Relaxed crystal structures

ScW3N6 (P63/mcm), relaxed in r2SCAN:
{"group": "P6_3/mcm", "cell": {"a": 5.034, "c": 10.869}, "sites": [["Sc", "2b", 0, 0, 0], ["W", "6g", 0.6556, 0, 0.25], ["N", "12k", 0.3175, 0, 0.1387]]}

AlW3N6 (P63/mcm), relaxed in r2SCAN:
{"group": "P6_3/mcm", "cell": {"a": 5.015, "c": 10.042}, "sites": [["Al", "2b", 0, 0, 0], ["W", "6g", 0.6526, 0, 0.25], ["N", "12k", 0.3084, 0, 0.1291]]}

PtW2N3 (P-6m2), relaxed in r2SCAN:
{"group": "P-6m2", "cell": {"a": 2.861, "c": 9.325}, "sites": [["Pt", "1a", 0, 0, 0], ["N", "2g", 0, 0, 0.2162], ["W", "2h", "1/3", "2/3", 0.348], ["N", "1b", 0, 0, 0.5]]}

AuW2N3 (P-6m2), relaxed in r2SCAN:
{"group": "P-6m2", "cell": {"a": 2.896, "c": 9.397}, "sites": [["Au", "1a", 0, 0, 0], ["N", "2g", 0, 0, 0.2207], ["W", "2h", "1/3", "2/3", 0.3493], ["N", "1b", 0, 0, 0.5]]}

PdW2N3 (P-6m2), relaxed in r2SCAN:
{"group": "P-6m2", "cell": {"a": 2.872, "c": 9.292}, "sites": [["Pd", "1a", 0, 0, 0], ["N", "2g", 0, 0, 0.2167], ["W", "2h", "1/3", "2/3", 0.3473], ["N", "1b", 0, 0, 0.5]]}

PdW2N3 (P-6m2), relaxed in PBEsol:
{"group": "P-6m2", "cell": {"a": 2.859, "c": 9.239}, "sites": [["Pd", "1a", 0, 0, 0], ["N", "2g", 0, 0, 0.2155], ["W", "2h", "1/3", "2/3", 0.3473], ["N", "1b", 0, 0, 0.5]]}

MgAuW3N5 (R3m), relaxed in r2SCAN:
{"group": "R3m", "cell": {"a": 2.907, "c": 43.914}, "sites": [["Au", "3a", 0, 0, 0], ["N", "3a", 0, 0, 0.0473], ["W", "3a", 0, 0, 0.7413], ["N", "3a", 0, 0, 0.1071], ["W", "3a", 0, 0, 0.8058], ["N", "3a", 0, 0, 0.1681], ["Mg", "3a", 0, 0, 0.5341], ["N", "3a", 0, 0, 0.896], ["W", "3a", 0, 0, 0.2594], ["N", "3a", 0, 0, 0.9534]]}

AuScW2N4 (R-3m), relaxed in r2SCAN:
{"group": "R-3m", "cell": {"a": 2.966, "c": 35.518}, "sites": [["Au", "3a", 0, 0, 0], ["Sc", "3b", 0, 0, 0.5], ["W", "6c", 0, 0, 0.2414], ["N", "6c", 0, 0, 0.0583], ["N", "6c", 0, 0, 0.1288]]}

AuScW2N4 (P63/mmc), relaxed in r2SCAN:
{"group": "P6_3/mmc", "cell": {"a": 2.965, "c": 23.684}, "sites": [["Sc", "2a", 0, 0, 0], ["Au", "2c", "1/3", "2/3", 0.25], ["W", "4f", "1/3", "2/3", 0.6121], ["N", "4f", "1/3", "2/3", 0.0568], ["N", "4f", "1/3", "2/3", 0.1625]]}

PtReN2 (P63/mmc), relaxed in PBEsol:
{"group": "P6_3/mmc", "cell": {"a": 2.799, "c": 12.925}, "sites": [["Pt", "2a", 0, 0, 0], ["Re", "2c", "1/3", "2/3", 0.25], ["N", "4e", 0, 0, 0.1541]]}

AuReN2 (P63/mmc), relaxed in r2SCAN:
{"group": "P6_3/mmc", "cell": {"a": 2.866, "c": 13.193}, "sites": [["Au", "2a", 0, 0, 0], ["Re", "2c", "1/3", "2/3", 0.25], ["N", "4e", 0, 0, 0.158]]}

ReN2 (P21/c), relaxed in r2SCAN:
{"group": "P2_1/c", "cell": {"a": 3.86, "b": 6.135, "c": 5.525, "beta": 112.74}, "sites": [["Re", "4e", 0.3992, 0.3332, 0.1095], ["N", "4e", 0.2138, 0.0641, 0.2148], ["N", "4e", 0.2126, 0.6587, 0.0739]]}

AuMo2N3 (P-6m2), relaxed in r2SCAN:
{"group": "P-6m2", "cell": {"a": 2.889, "c": 9.346}, "sites": [["Au", "1a", 0, 0, 0], ["N", "2g", 0, 0, 0.2201], ["Mo", "2h", "1/3", "2/3", 0.3498], ["N", "1b", 0, 0, 0.5]]}

AuReN2 (P-6m2), relaxed in r2SCAN:
{"group": "P-6m2", "cell": {"a": 2.865, "c": 6.605}, "sites": [["Au", "1a", 0, 0, 0], ["Re", "1d", "1/3", "2/3", 0.5], ["N", "2g", 0, 0, 0.3159]]}

AuReN2 (P42/mmc), relaxed in r2SCAN:
{"group": "P4_2/mmc", "cell": {"a": 3.19, "c": 12.196}, "sites": [["Au", "2c", 0, 0.5, 0], ["Re", "2e", 0, 0, 0.25], ["N", "4i", 0, 0.5, 0.1672]]}
